Relaxed crystal structures

TiMo (Cmmm), relaxed in PBEsol:
{"group": "Cmmm", "cell": {"a": 3.135, "b": 4.628, "c": 4.244}, "sites": [["Ti", "2a", 0, 0, 0], ["Mo", "2c", 0.5, 0, 0.5]]}
